Relaxed structures from a DFT study of Co substituting for Si at the asymmetric 61.9° grain boundary (1 -5 5)/(-7 -1 1) (Σ17) in fluorite CoSi2

They can include metastable forms and reference structures, such as a clean host or a free molecule. Learned potentials proposed many of the starting structures, and made any amorphous part.

A form of the boundary (Co88Si152), relaxed in r2SCAN:
240
Lattice="7.5173 0 0.0003 1.8793 13.4211 0.0082 -3.7063 5.818 29.2233" pbc="T T T"
Si 3.766 1.289 0.213
Si 7.513 1.286 0.218
Co 1.885 2.648 0.319
Co 5.642 2.645 0.402
Si 3.764 4 0.677
Si 7.528 3.991 0.676
Si 3.75 6.589 0.943
Si 7.523 6.585 0.928
Co 1.876 7.95 1.049
Co 5.636 7.919 1.033
Si 3.762 9.221 1.27
Si 7.508 9.215 1.313
Si 3.759 11.674 1.693
Si 7.514 11.732 1.796
Si 1.879 1.017 1.891
Co 1.907 13 1.929
Co 5.605 13.006 1.93
Si 5.638 0.964 1.98
Si 1.891 3.738 2.368
Si 5.648 3.774 2.4
Co 3.757 5.155 2.807
Co 7.545 5.153 2.797
Si 1.896 6.509 2.813
Si 5.65 6.476 2.81
Si 5.612 9.017 2.929
Si 1.89 9.065 2.943
Co 3.77 10.12 3.699
Si 5.715 11.482 3.72
Si 1.76 11.481 3.759
Co 3.752 12.816 3.763
Si -0.063 0.772 3.855
Co 1.894 1.991 3.928
Co 7.487 9.972 3.852
Si 5.728 14.185 3.866
Co 5.651 2.076 3.969
Si 0.026 3.276 4.081
Si 3.76 3.275 4.082
Si 7.546 6.644 4.522
Si 3.778 6.658 4.537
Co 1.9 8.007 4.831
Co 5.683 7.954 4.823
Si 1.897 3.482 5.737
Si 5.654 3.509 5.741
Co 0.03 4.778 5.716
Co 3.763 4.782 5.715
Co 1.962 12.769 5.652
Co 5.614 12.787 5.67
Si 7.54 14.019 5.67
Co 5.592 10.294 5.793
Si 3.786 14.176 5.773
Si 3.736 8.891 5.905
Si 7.557 8.829 5.973
Si 7.643 11.427 5.975
Si 1.896 6.083 6.128
Si 5.656 6.059 6.121
Si 3.758 11.613 6.448
Co 5.672 8.134 7.414
Co 1.899 8.156 7.418
Si 1.891 13.975 7.524
Si 5.671 13.968 7.537
Si 1.902 2.299 7.744
Si 5.662 2.278 7.704
Co 7.494 10.035 7.848
Si 0.026 4.319 7.889
Si 3.779 4.316 7.889
Co 3.833 9.933 7.896
Co 1.947 11.834 8.133
Co 5.599 11.832 8.158
Si 1.897 6.21 8.545
Si 5.665 6.202 8.551
Si 3.775 7.829 8.815
Si 0.027 7.86 8.789
Co 0.015 2.24 9.002
Co 3.788 2.236 9.001
Si 1.893 9.752 9.131
Si 5.671 9.739 9.192
Co 1.901 4.005 9.393
Co 5.66 4.005 9.388
Si 3.771 11.662 9.53
Si 7.55 11.68 9.486
Co 0.023 5.727 9.759
Co 3.781 5.721 9.759
Si 1.909 13.385 9.933
Si 5.655 13.382 9.944
Co 0.03 9.486 10.403
Co 3.776 9.48 10.417
Si 3.781 15.221 10.399
Si 7.54 15.221 10.395
Si 0.023 3.68 10.84
Si 3.783 3.677 10.841
Si 1.902 5.613 11.188
Si 5.662 5.612 11.185
Co 3.78 13.161 11.224
Co 7.542 13.154 11.206
Si 0.029 7.417 11.437
Si 3.78 7.413 11.443
Si 1.901 9.254 11.762
Si 5.662 9.254 11.767
Co 1.903 3.452 11.999
Co 5.663 3.45 11.998
Si 3.782 11.049 12.143
Si 0.031 11.051 12.134
Si 1.899 12.906 12.548
Si 5.662 12.906 12.548
Co 1.902 7.182 12.756
Co 5.664 7.185 12.75
Si 3.785 14.739 12.934
Si 7.544 14.734 12.925
Si 0.023 3.176 13.335
Si 3.783 3.178 13.335
Co 1.904 10.8 13.455
Co 5.667 10.801 13.451
Si 1.906 5.053 13.696
Si 5.667 5.054 13.693
Si 0.022 6.894 14.07
Si 3.784 6.895 14.069
Co 1.903 14.489 14.234
Co 5.666 14.49 14.232
Si 1.906 8.721 14.457
Si 5.666 8.721 14.455
Si 0.026 10.536 14.764
Si 3.785 10.536 14.763
Co 0.025 4.766 14.988
Co 3.788 4.768 14.986
Si 5.669 12.363 15.15
Si 1.908 12.362 15.151
Si 0.025 14.203 15.527
Si 3.785 14.204 15.524
Co 0.025 8.456 15.769
Co 3.788 8.457 15.765
Si 1.909 16.079 15.885
Si 5.668 16.08 15.885
Si -1.853 4.523 16.295
Si 1.907 4.518 16.286
Co 0.028 12.072 16.47
Co 3.789 12.075 16.463
Si 0.029 6.351 16.672
Si 3.793 6.351 16.672
Si 1.91 8.208 17.077
Si 5.661 8.206 17.086
Co 0.029 15.807 17.222
Co 3.789 15.805 17.221
Si 0.03 10.002 17.453
Si 3.791 10.003 17.458
Si 1.911 11.844 17.777
Si 5.663 11.839 17.783
Co -1.851 6.102 18.014
Co 1.912 6.096 17.996
Si 0.029 13.644 18.035
Si 3.789 13.644 18.032
Si 1.908 15.58 18.379
Si 5.669 15.577 18.38
Si -1.849 4.036 18.825
Si 1.911 4.035 18.821
Co 1.915 9.777 18.803
Co 5.661 9.771 18.817
Si 0.036 5.875 19.275
Si 3.783 5.872 19.287
Co 1.91 13.535 19.461
Co 5.668 13.53 19.461
Si -1.858 7.577 19.734
Si 1.921 7.595 19.69
Co 0.032 15.252 19.832
Co 3.79 15.252 19.827
Si 0.02 9.518 20.028
Si 3.798 9.504 20.089
Co 1.903 17.021 20.219
Co 5.676 17.017 20.218
Si 1.916 11.428 20.405
Si 5.664 11.396 20.431
Si 3.794 13.047 20.675
Si 0.026 13.055 20.669
Co 0.092 7.425 21.062
Co 3.744 7.423 21.087
Co 1.859 9.324 21.324
Si 1.913 14.94 21.331
Si 5.666 14.938 21.33
Co -1.802 9.222 21.372
Si 0.03 16.978 21.516
Si 3.79 16.957 21.476
Si 0.02 5.289 21.683
Si 3.8 5.281 21.696
Co 0.019 11.123 21.806
Co 3.793 11.101 21.802
Si 1.934 7.644 22.772
Si 0.036 13.198 23.099
Si 3.796 13.174 23.092
Si -1.952 7.83 23.245
Si -1.866 10.428 23.247
Si 1.955 10.366 23.315
Si 1.906 5.081 23.447
Co 0.1 8.963 23.427
Co 0.078 6.47 23.549
Co 1.929 14.474 23.505
Co 5.662 14.478 23.504
Si 0.038 15.748 23.479
Si 3.794 15.775 23.483
Si -1.848 5.238 23.55
Co 3.73 6.488 23.568
Co 3.792 11.25 24.389
Co 0.009 11.303 24.397
Si -1.854 12.613 24.698
Si 1.914 12.599 24.683
Si 1.932 15.982 25.138
Si 5.666 15.98 25.139
Co 0.04 17.181 25.251
Co 3.798 17.266 25.291
Si -0.037 5.072 25.354
Si 3.875 5.064 25.357
Co -1.795 9.285 25.368
Co 1.94 6.441 25.457
Si -0.023 7.775 25.5
Si 3.931 7.776 25.461
Co 1.921 9.136 25.521
Si 0.079 10.24 26.291
Si 3.802 10.191 26.277
Si 3.796 12.747 26.406
Si 0.042 12.781 26.41
Co -1.853 14.104 26.423
Co 1.935 14.102 26.413
Si 0.043 15.483 26.82
Si 3.801 15.518 26.852
Si 0.053 18.292 27.24
Co 0.087 6.25 27.29
Co 3.785 6.257 27.291
Si 3.813 18.24 27.329
Si -1.823 7.525 27.424
Si 1.932 7.583 27.526
Si -1.817 10.042 27.907
Si 1.93 10.036 27.95
Co 0.055 11.337 28.187
Co 3.815 11.307 28.171
Si -1.831 12.672 28.292
Si 1.942 12.668 28.277
Si -1.836 15.266 28.544
Si 1.927 15.257 28.543
Co 0.05 16.612 28.818
Co 3.806 16.609 28.901
Si -1.822 17.971 29.002
Si 1.925 17.968 29.007

A form of the boundary (Co88Si152), relaxed in r2SCAN:
240
Lattice="7.5173 0 -0.0034 1.8793 13.4211 -0.0071 -3.6729 5.6163 29.2147" pbc="T T T"
Si 3.758 1.305 0.21
Si 7.518 1.311 0.212
Co 1.886 2.67 0.291
Co 5.635 2.667 0.439
Si 3.755 4.011 0.665
Si 7.522 3.998 0.662
Si 7.529 6.575 0.933
Si 3.758 6.587 0.953
Co 5.655 7.896 1.049
Co 1.88 7.928 1.064
Si 3.778 9.215 1.24
Si 7.524 9.195 1.386
Si 3.753 11.772 1.548
Si 7.504 11.755 1.791
Si 1.873 1.047 1.897
Co 1.88 13.07 1.901
Co 5.625 13.053 1.931
Si 5.63 0.96 1.954
Si 1.88 3.704 2.373
Si 5.634 3.785 2.421
Co 3.736 5.14 2.831
Co 7.547 5.14 2.81
Si 1.891 6.501 2.824
Si 5.634 6.469 2.835
Si 1.973 9.045 2.997
Si 5.58 9.027 2.983
Co 3.799 10.359 3.226
Si 1.791 11.459 3.587
Si 5.753 11.437 3.748
Co 3.735 12.861 3.668
Co 5.634 2.052 3.899
Co 7.525 9.897 3.854
Co 1.855 1.943 3.959
Si 5.761 14.111 4.024
Si 0.018 3.222 4.056
Si 3.725 3.219 4.067
Si 1.718 14.066 4.05
Si 3.73 6.636 4.58
Si 7.538 6.586 4.552
Co 5.64 7.853 4.852
Co 1.851 8.014 4.953
Si 1.885 3.401 5.746
Si 5.642 3.377 5.717
Co 0.012 4.688 5.713
Co 3.757 4.712 5.712
Co 2.038 12.36 5.663
Co 5.404 12.63 5.692
Si 3.7 14.035 5.759
Co 5.724 10.205 5.888
Si 7.423 8.653 5.982
Co 7.576 14.164 6.007
Si 5.65 5.944 6.138
Si 1.874 5.99 6.155
Si 3.873 8.765 6.172
Si 1.803 10.15 6.231
Si 7.431 11.924 6.564
Si 3.871 11.371 6.805
Co 5.725 8.052 7.438
Si 1.813 13.88 7.424
Si 5.799 13.915 7.448
Co 1.869 8.084 7.453
Si 1.889 2.184 7.731
Si 5.68 2.186 7.737
Si 0.029 4.202 7.878
Si 3.788 4.218 7.88
Co 7.583 9.926 7.876
Co 1.909 11.7 8.114
Co 5.724 11.724 8.133
Si 5.662 6.095 8.548
Si 1.917 6.095 8.551
Si 0.031 7.738 8.847
Si 3.793 7.835 8.758
Co 0.038 2.135 9.029
Co 3.763 2.131 9.009
Si 1.979 9.629 9.194
Si 5.617 9.634 9.158
Co 1.911 3.896 9.408
Co 5.66 3.876 9.377
Si 3.798 11.47 9.468
Si 7.569 11.537 9.567
Co 3.792 5.64 9.745
Co 0.024 5.602 9.758
Si 1.915 13.293 9.891
Si 5.672 13.284 9.896
Co 0.035 9.374 10.412
Si 3.789 15.097 10.386
Si 7.542 15.107 10.384
Co 3.803 9.362 10.47
Si 0.032 3.57 10.844
Si 3.787 3.585 10.829
Si 1.913 5.498 11.181
Si 5.666 5.507 11.177
Co 3.792 13.018 11.166
Co 7.552 13.051 11.211
Si 0.033 7.298 11.445
Si 3.794 7.293 11.447
Si 1.907 9.136 11.78
Si 5.686 9.136 11.776
Co 1.914 3.334 12.001
Co 5.665 3.344 11.99
Si 0.037 10.944 12.152
Si 3.796 10.939 12.156
Si 1.917 12.79 12.527
Si 5.667 12.787 12.526
Co 1.907 7.057 12.756
Co 5.676 7.059 12.758
Si 3.795 14.606 12.904
Si 7.554 14.625 12.921
Si 0.031 3.066 13.337
Si 3.79 3.065 13.335
Co 1.913 10.693 13.456
Co 5.678 10.691 13.461
Si 1.916 4.933 13.7
Si 5.674 4.933 13.7
Si 0.032 6.77 14.073
Si 3.791 6.772 14.067
Co 1.918 14.374 14.219
Co 5.672 14.373 14.217
Si 5.673 8.606 14.448
Si 1.918 8.606 14.451
Si 0.038 10.417 14.768
Si 3.792 10.418 14.765
Co 3.792 4.65 14.996
Co 0.039 4.651 14.998
Si 1.92 12.252 15.149
Si 5.678 12.254 15.143
Si 0.037 14.091 15.515
Si 3.794 14.091 15.516
Co 0.032 8.333 15.754
Co 3.798 8.331 15.759
Si 1.92 15.959 15.881
Si 5.68 15.958 15.879
Si -1.843 4.399 16.295
Si 1.916 4.418 16.312
Co 0.034 11.964 16.458
Co 3.803 11.966 16.46
Si 0.044 6.237 16.69
Si 3.793 6.234 16.688
Si 1.914 8.085 17.059
Si 5.674 8.08 17.064
Co 0.045 15.679 17.226
Co 3.796 15.69 17.215
Si 0.024 9.888 17.44
Si 3.804 9.887 17.436
Si 1.917 11.73 17.769
Si 5.678 11.726 17.77
Co -1.841 5.973 18.005
Si 0.045 13.517 18.039
Si 3.798 13.525 18.035
Co 1.919 6.006 18.05
Si 1.924 15.439 18.386
Si 5.678 15.454 18.371
Co 1.908 9.662 18.745
Si -1.831 3.917 18.832
Si 1.922 3.927 18.829
Co 5.675 9.649 18.803
Si 0.039 5.74 19.319
Si 3.795 5.731 19.325
Co 1.918 13.384 19.471
Co 5.686 13.422 19.458
Si -1.858 7.487 19.648
Si 1.913 7.554 19.748
Co 0.05 15.148 19.839
Co 3.8 15.128 19.808
Si 3.732 9.395 20.022
Si 0.094 9.39 20.058
Co 1.947 16.893 20.207
Co 5.673 16.889 20.186
Si 5.68 11.286 20.368
Si 1.917 11.189 20.458
Si 0.049 12.928 20.668
Si 3.793 12.929 20.664
Co -0.013 7.3 21.082
Co 3.801 7.324 21.101
Co -1.873 9.098 21.34
Si 1.922 14.806 21.335
Si 5.681 14.822 21.338
Si 0.031 16.838 21.479
Si 3.822 16.84 21.485
Si -0.089 5.109 21.768
Si 3.897 5.144 21.792
Co 3.841 10.94 21.762
Co -0.015 10.972 21.778
Si 1.839 7.653 22.411
Si -1.72 7.099 22.651
Si 3.908 8.874 22.985
Si 1.838 10.258 23.044
Si 3.836 13.033 23.061
Si 0.061 13.08 23.078
Co -1.866 4.86 23.209
Si -1.713 10.371 23.234
Co -0.013 8.819 23.328
Si 2.011 4.989 23.457
Co 0.306 6.394 23.524
Co 1.953 14.312 23.504
Co 5.698 14.336 23.502
Si 0.069 15.647 23.498
Si 3.826 15.623 23.47
Co 3.673 6.664 23.552
Co 3.859 11.01 24.263
Co 0.071 11.171 24.364
Si 1.981 12.387 24.636
Si -1.827 12.438 24.664
Si 1.986 15.805 25.149
Si -0.051 4.913 25.191
Si 3.993 4.958 25.165
Si 5.693 15.801 25.159
Co 0.076 16.972 25.317
Co 3.856 17.081 25.257
Co -1.815 9.127 25.362
Co 1.975 6.163 25.548
Si -0.043 7.587 25.468
Si 3.92 7.564 25.629
Co 1.912 8.665 25.99
Si 0.131 9.997 26.232
Si 3.738 9.979 26.219
Si 3.819 12.523 26.391
Si 0.077 12.555 26.381
Co -1.837 13.884 26.406
Co 1.975 13.884 26.384
Si 0.077 15.239 26.795
Si 3.83 15.32 26.843
Co 0.086 5.971 27.285
Co 3.83 5.954 27.315
Si 3.838 17.977 27.318
Si 0.08 18.064 27.261
Si -1.793 7.269 27.424
Si 1.958 7.252 27.668
Si -1.813 9.829 27.83
Si 1.932 9.809 27.976
Co 0.056 11.128 28.166
Co 3.831 11.096 28.151
Si -1.818 12.449 28.282
Si 1.953 12.436 28.262
Si -1.811 15.026 28.553
Si 1.956 15.013 28.551
Co 0.076 16.356 28.776
Co 3.825 16.353 28.924
Si -1.807 17.713 29.003
Si 1.953 17.719 29.006

A form of the boundary (Co88Si152), relaxed in r2SCAN:
240
Lattice="7.5173 0 -0.0016 1.8793 13.4211 0.0036 -3.7583 5.6208 29.3391" pbc="T T T"
Si 3.77 1.314 0.228
Si 7.507 1.315 0.228
Co 1.881 2.673 0.358
Co 5.638 2.683 0.407
Si 3.757 4.012 0.685
Si 7.519 4.007 0.683
Si 3.757 6.595 0.94
Si 7.52 6.583 0.936
Co 1.869 7.93 1.061
Co 5.649 7.922 1.057
Si 3.761 9.227 1.28
Si 7.517 9.222 1.343
Si 3.76 11.788 1.65
Si 7.518 11.796 1.652
Co 1.852 13.054 1.869
Co 5.667 13.055 1.869
Si 1.88 0.972 1.953
Si 5.638 1.014 1.99
Si 1.883 3.765 2.393
Si 5.635 3.768 2.422
Co 3.756 5.167 2.821
Co 7.519 5.156 2.815
Si 1.878 6.494 2.846
Si 5.638 6.492 2.845
Si 1.919 9.029 2.997
Si 5.604 9.025 2.993
Co 3.762 10.303 3.398
Si 1.726 11.556 3.619
Si 5.793 11.556 3.619
Co 1.882 2.05 3.926
Co 7.517 9.987 3.876
Si 1.872 14.151 3.877
Si 5.645 14.15 3.878
Co 5.635 2.047 3.997
Si 0.005 3.264 4.093
Si 3.753 3.276 4.098
Si 3.755 6.626 4.579
Si 7.52 6.59 4.585
Co 1.841 7.919 4.897
Co 5.674 7.914 4.894
Si 3.762 11.781 4.969
Co 1.87 12.734 5.728
Co 5.651 12.733 5.731
Si 7.518 14.04 5.72
Si 1.883 3.357 5.835
Si 5.632 3.444 5.816
Co 0.017 4.701 5.771
Co 3.74 4.733 5.772
Co 2.057 10.277 5.799
Co 5.462 10.272 5.822
Si 3.758 14.205 5.754
Si 7.517 8.854 5.997
Si 1.866 5.998 6.172
Si 5.649 5.99 6.155
Si 3.755 8.675 6.194
Si 7.519 11.462 6.344
Si 3.75 11.19 7.187
Co 5.691 8.081 7.447
Co 1.821 8.103 7.452
Si 2.009 13.978 7.564
Si 5.5 13.978 7.566
Co 1.875 2.042 7.654
Si 5.632 2.186 7.79
Si 0.115 4.108 7.917
Si 3.641 4.12 7.918
Co 7.504 9.884 8.017
Co 1.812 11.737 8.154
Co 5.688 11.739 8.157
Si 1.882 6.127 8.588
Si 5.627 6.104 8.572
Si 3.757 7.85 8.786
Si -0.008 7.746 8.904
Co -0.07 2.141 9.142
Co 3.818 2.145 9.141
Si 1.922 9.64 9.235
Si 5.581 9.637 9.232
Co 5.632 3.951 9.44
Co 1.877 3.895 9.465
Si 3.752 11.494 9.608
Si 7.511 11.539 9.637
Co 0.003 5.63 9.798
Co 3.749 5.668 9.778
Si 1.862 13.291 9.978
Si 5.644 13.293 9.979
Si 3.755 15.112 10.356
Co -0.008 9.375 10.508
Co 3.754 9.378 10.519
Si 7.51 15.121 10.464
Si -0.016 3.6 10.9
Si 3.766 3.623 10.89
Si 1.88 5.516 11.213
Si 5.63 5.517 11.221
Co 3.753 13.044 11.241
Co 7.512 13.047 11.292
Si -0.004 7.299 11.501
Si 3.755 7.304 11.491
Si 1.87 9.142 11.842
Si 5.635 9.145 11.845
Co 1.879 3.358 12.04
Co 5.631 3.366 12.07
Si -0.003 10.943 12.227
Si 3.756 10.949 12.233
Si 1.884 12.802 12.6
Si 5.621 12.803 12.601
Co 1.874 7.059 12.811
Co 5.635 7.062 12.813
Si 3.756 14.634 12.951
Si 7.512 14.64 12.985
Si 0.005 3.08 13.391
Si 3.745 3.081 13.391
Co 1.875 10.702 13.525
Co 5.636 10.704 13.529
Si 1.88 4.938 13.755
Si 5.635 4.946 13.766
Si -0.003 6.779 14.129
Si 3.752 6.782 14.124
Co 1.882 14.391 14.278
Co 5.626 14.392 14.281
Si 1.878 8.614 14.503
Si 5.635 8.615 14.501
Si -0.003 10.435 14.836
Si 3.754 10.436 14.834
Co 0.006 4.658 15.055
Co 3.75 4.66 15.058
Si 1.88 12.269 15.213
Si 5.635 12.272 15.208
Si -0.003 14.105 15.57
Si 3.752 14.113 15.581
Co -0.004 8.347 15.808
Co 3.757 8.349 15.811
Si 1.887 15.97 15.946
Si 5.627 15.971 15.946
Si -1.88 4.41 16.352
Si 1.876 4.417 16.386
Co -0.003 11.989 16.524
Co 3.758 11.992 16.526
Si 0.011 6.248 16.736
Si 3.748 6.248 16.736
Si 1.876 8.102 17.104
Si 5.635 8.108 17.109
Co 0.001 15.684 17.266
Co 3.753 15.693 17.296
Si -0.003 9.906 17.492
Si 3.762 9.908 17.495
Si 1.877 11.746 17.845
Si 5.636 11.751 17.835
Co -1.88 6.004 18.045
Co 1.879 6.006 18.096
Si 0.002 13.533 18.115
Si 3.752 13.534 18.123
Si 1.866 15.428 18.447
Si 5.648 15.451 18.437
Co 1.878 9.673 18.818
Co 5.64 9.676 18.829
Si -1.878 3.929 18.873
Si 1.877 3.939 18.98
Si -0.012 5.758 19.358
Si 3.77 5.759 19.358
Co 5.629 13.421 19.539
Co 1.883 13.383 19.559
Si -1.879 7.512 19.699
Si 1.88 7.557 19.728
Co 0 15.1 19.897
Co 3.755 15.155 19.871
Si 0.051 9.414 20.104
Si 3.71 9.411 20.102
Co 1.814 16.906 20.196
Co 5.702 16.91 20.195
Si 5.64 11.305 20.433
Si 1.875 11.201 20.55
Si 3.75 12.924 20.748
Si 0.005 12.946 20.765
Co -0.056 7.312 21.179
Co 3.82 7.314 21.182
Co -1.872 9.167 21.32
Si 1.991 14.931 21.418
Si 5.517 14.943 21.42
Si 0 16.865 21.547
Co 3.757 17.009 21.682
Si 0.132 5.072 21.77
Si 3.623 5.073 21.772
Co 3.811 10.947 21.884
Co -0.059 10.97 21.89
Si 1.882 7.861 22.15
Si -1.887 7.589 22.992
Si 1.877 10.376 23.142
Si -0.017 13.061 23.182
Si 3.766 13.052 23.165
Si -1.885 10.197 23.34
Co 0.17 8.779 23.515
Co 3.575 8.773 23.538
Si 0 15.607 23.521
Si 3.749 15.693 23.502
Si 1.874 4.845 23.582
Si -1.886 5.01 23.617
Co -0.019 6.317 23.606
Co 3.762 6.316 23.608
Co 1.892 14.318 23.564
Co 5.615 14.349 23.565
Si 1.87 7.27 24.368
Co -0.042 11.136 24.442
Co 3.791 11.131 24.44
Si 1.877 12.424 24.757
Si -1.888 12.461 24.751
Si 1.879 15.775 25.238
Si 5.627 15.786 25.243
Co -0.003 17.004 25.339
Co 3.75 17.001 25.41
Si -0.013 4.901 25.458
Si 3.76 4.9 25.459
Co -1.885 9.063 25.461
Si -0.161 7.495 25.717
Si 3.906 7.494 25.717
Co 1.87 8.748 25.939
Si 0.028 10.025 26.344
Si 3.713 10.022 26.34
Si -0.006 12.559 26.491
Si 3.754 12.557 26.491
Co -1.887 13.895 26.521
Co 1.876 13.884 26.515
Si -0.003 15.283 26.914
Si 3.749 15.285 26.943
Si -0.006 18.036 27.346
Si 3.752 18.079 27.384
Co -0.035 5.995 27.468
Co 3.78 5.996 27.468
Si -1.886 7.255 27.685
Si 1.872 7.263 27.687
Si -1.885 9.829 27.993
Si 1.871 9.823 28.057
Co -0.017 11.128 28.28
Co 3.763 11.121 28.275
Si -1.888 12.468 28.401
Si 1.875 12.455 28.396
Si -1.887 15.044 28.654
Si 1.875 15.039 28.652
Co -0.006 16.367 28.929
Co 3.751 16.377 28.979
Si -1.875 17.736 29.108
Si 1.862 17.737 29.109

A form of the boundary (Co88Si152), relaxed in r2SCAN:
240
Lattice="7.5173 0 -0.0002 1.8793 13.4211 -0.0057 -3.7503 5.8327 29.2068" pbc="T T T"
Si 3.759 1.275 0.233
Si 7.517 1.275 0.233
Co 1.88 2.638 0.352
Co 5.639 2.637 0.352
Si 3.76 3.984 0.672
Si 7.518 3.985 0.672
Si 3.759 6.591 0.929
Si 7.517 6.591 0.929
Co 1.88 7.943 1.044
Co 5.638 7.943 1.044
Si 3.759 9.232 1.292
Si 7.517 9.231 1.293
Si 3.757 11.708 1.809
Si 7.516 11.707 1.809
Co 1.878 12.991 1.9
Co 5.636 12.991 1.9
Si 1.878 0.953 1.954
Si 5.637 0.953 1.954
Si 1.88 3.755 2.369
Si 5.639 3.755 2.369
Co 3.76 5.156 2.788
Co 7.519 5.156 2.788
Si 1.88 6.488 2.807
Si 5.639 6.488 2.807
Si 1.88 9.042 2.945
Si 5.638 9.042 2.944
Si 1.878 11.559 3.705
Si 5.637 11.558 3.705
Co 3.759 10.046 3.762
Co 7.517 10.046 3.761
Si 1.88 14.147 3.845
Si 5.639 14.147 3.845
Co 1.879 2.052 3.931
Co 5.638 2.053 3.931
Si 0 3.269 4.064
Si 3.759 3.269 4.064
Si 3.76 6.626 4.528
Si 7.519 6.626 4.528
Co 1.881 7.951 4.822
Co 5.639 7.951 4.822
Si 3.76 14.086 5.648
Si 7.518 14.086 5.648
Si 1.882 3.482 5.727
Si 5.64 3.482 5.727
Co 0.002 4.761 5.717
Co 3.761 4.761 5.717
Co 1.88 10.326 5.723
Co 5.639 10.326 5.723
Co 1.88 12.802 5.715
Co 5.639 12.802 5.715
Si 3.76 8.837 5.905
Si 7.518 8.837 5.904
Si 1.881 6.042 6.118
Si 5.639 6.042 6.118
Si 3.76 11.596 6.283
Si 7.519 11.597 6.285
Co 1.88 8.139 7.41
Co 5.639 8.139 7.409
Si 1.882 13.988 7.544
Si 5.64 13.988 7.545
Si 1.881 2.28 7.715
Si 5.639 2.279 7.716
Si 0.002 4.306 7.886
Si 3.761 4.306 7.887
Co 3.759 9.968 7.854
Co 7.517 9.968 7.854
Co 1.879 11.826 8.135
Co 5.638 11.826 8.135
Si 1.882 6.191 8.538
Si 5.64 6.191 8.537
Si 0.001 7.828 8.8
Si 3.76 7.828 8.8
Co 0 2.235 9.01
Co 3.759 2.235 9.01
Si 1.88 9.736 9.15
Si 5.638 9.737 9.151
Co 1.881 3.995 9.388
Co 5.639 3.995 9.388
Si 3.759 11.657 9.511
Si 7.518 11.657 9.511
Co 0.003 5.716 9.753
Co 3.761 5.716 9.753
Si 1.881 13.374 9.94
Si 5.639 13.374 9.94
Co 0.001 9.474 10.392
Co 3.76 9.474 10.392
Si 3.76 15.217 10.398
Si 7.519 15.217 10.397
Si 0.002 3.676 10.842
Si 3.761 3.676 10.842
Si 1.882 5.604 11.181
Si 5.64 5.604 11.182
Co 7.519 13.15 11.21
Co 3.76 13.15 11.21
Si 0.003 7.407 11.431
Si 3.761 7.407 11.43
Si 1.88 9.247 11.753
Si 5.638 9.247 11.753
Co 1.882 3.445 12.001
Co 5.641 3.445 12
Si 0.004 11.04 12.127
Si 3.762 11.04 12.127
Si 1.88 12.898 12.544
Si 5.639 12.898 12.544
Co 1.881 7.18 12.746
Co 5.64 7.18 12.745
Si 3.762 14.728 12.925
Si 7.521 14.728 12.924
Si 0.002 3.168 13.333
Si 3.761 3.168 13.333
Co 1.883 10.79 13.443
Co 5.642 10.79 13.443
Si 1.884 5.05 13.69
Si 5.643 5.05 13.689
Si 0.001 6.89 14.065
Si 3.76 6.89 14.065
Co 1.882 14.479 14.229
Co 5.641 14.479 14.229
Si 1.884 8.714 14.452
Si 5.643 8.714 14.452
Si 0.003 10.54 14.749
Si 3.762 10.54 14.749
Co 0.005 4.775 14.972
Co 3.764 4.775 14.972
Si 1.887 12.363 15.136
Si 5.645 12.363 15.136
Si 0.003 14.204 15.512
Si 3.762 14.204 15.511
Co 0.005 8.464 15.758
Co 3.764 8.464 15.758
Si 1.886 16.085 15.868
Si 5.645 16.086 15.868
Si -1.875 4.526 16.277
Si 1.884 4.526 16.276
Co 0.006 12.074 16.456
Co 3.765 12.073 16.455
Si 0.008 6.356 16.657
Si 3.767 6.356 16.657
Si 1.884 8.214 17.074
Si 5.643 8.214 17.074
Co 0.006 15.809 17.201
Co 3.765 15.809 17.2
Si 0.008 10.007 17.448
Si 3.766 10.007 17.448
Si 1.885 11.847 17.771
Si 5.644 11.847 17.77
Co -1.873 6.104 17.991
Co 1.887 6.104 17.991
Si 0.006 13.65 18.019
Si 3.765 13.65 18.02
Si 1.886 15.578 18.359
Si 5.644 15.578 18.359
Si -1.872 4.037 18.803
Si 1.886 4.037 18.803
Co 1.887 9.78 18.809
Co 5.645 9.78 18.809
Si 0.007 5.88 19.261
Si 3.766 5.88 19.261
Co 1.885 13.538 19.448
Co 5.644 13.538 19.448
Si -1.871 7.597 19.69
Si 1.887 7.597 19.69
Co 0.007 15.259 19.813
Co 3.765 15.258 19.813
Si 0.008 9.517 20.05
Si 3.766 9.517 20.051
Co 1.887 17.019 20.191
Co 5.646 17.019 20.191
Si 1.886 11.426 20.401
Si 5.645 11.426 20.401
Si 0.006 13.063 20.664
Si 3.765 13.063 20.663
Co 0.008 7.428 21.066
Co 3.767 7.428 21.066
Co -1.871 9.286 21.347
Co 1.888 9.286 21.347
Si 1.886 14.948 21.314
Si 5.644 14.948 21.315
Si 0.007 16.974 21.485
Si 3.766 16.974 21.486
Si 0.006 5.266 21.656
Si 3.764 5.266 21.657
Co 0.008 11.115 21.792
Co 3.766 11.115 21.791
Si -1.872 7.657 22.916
Si 1.887 7.658 22.918
Si 0.007 13.212 23.083
Si 3.765 13.212 23.083
Si -1.872 10.417 23.297
Si 1.887 10.417 23.296
Co 0.007 6.452 23.486
Co 3.766 6.452 23.486
Co 0.007 8.928 23.478
Co 3.767 8.927 23.478
Co 1.886 14.493 23.484
Co 5.644 14.493 23.484
Si 0.006 15.772 23.474
Si 3.765 15.772 23.473
Si -1.872 5.167 23.553
Si 1.887 5.167 23.553
Co 0.007 11.303 24.379
Co 3.765 11.303 24.379
Si -1.873 12.628 24.673
Si 1.886 12.628 24.673
Si 1.888 15.985 25.137
Si 5.647 15.985 25.137
Co 0.008 17.201 25.27
Co 3.767 17.202 25.27
Si 0.007 5.107 25.356
Si 3.766 5.107 25.356
Co -1.871 9.208 25.44
Co 1.888 9.208 25.439
Si 0.009 7.695 25.496
Si 3.768 7.695 25.496
Si 0.008 10.211 26.257
Si 3.766 10.211 26.256
Si 0.007 12.766 26.394
Si 3.766 12.766 26.394
Co -1.872 14.098 26.413
Co 1.886 14.098 26.413
Si 0.007 15.499 26.832
Si 3.766 15.498 26.832
Si 0.01 18.301 27.247
Si 3.768 18.301 27.247
Co 0.01 6.263 27.301
Co 3.769 6.263 27.301
Si -1.87 7.546 27.392
Si 1.889 7.546 27.392
Si -1.871 10.022 27.908
Si 1.887 10.022 27.909
Co 0.008 11.31 28.157
Co 3.767 11.311 28.157
Si -1.871 12.663 28.272
Si 1.888 12.663 28.272
Si -1.872 15.269 28.529
Si 1.887 15.269 28.529
Co 0.007 16.617 28.849
Co 3.766 16.616 28.849
Si -1.871 17.979 28.968
Si 1.888 17.979 28.968
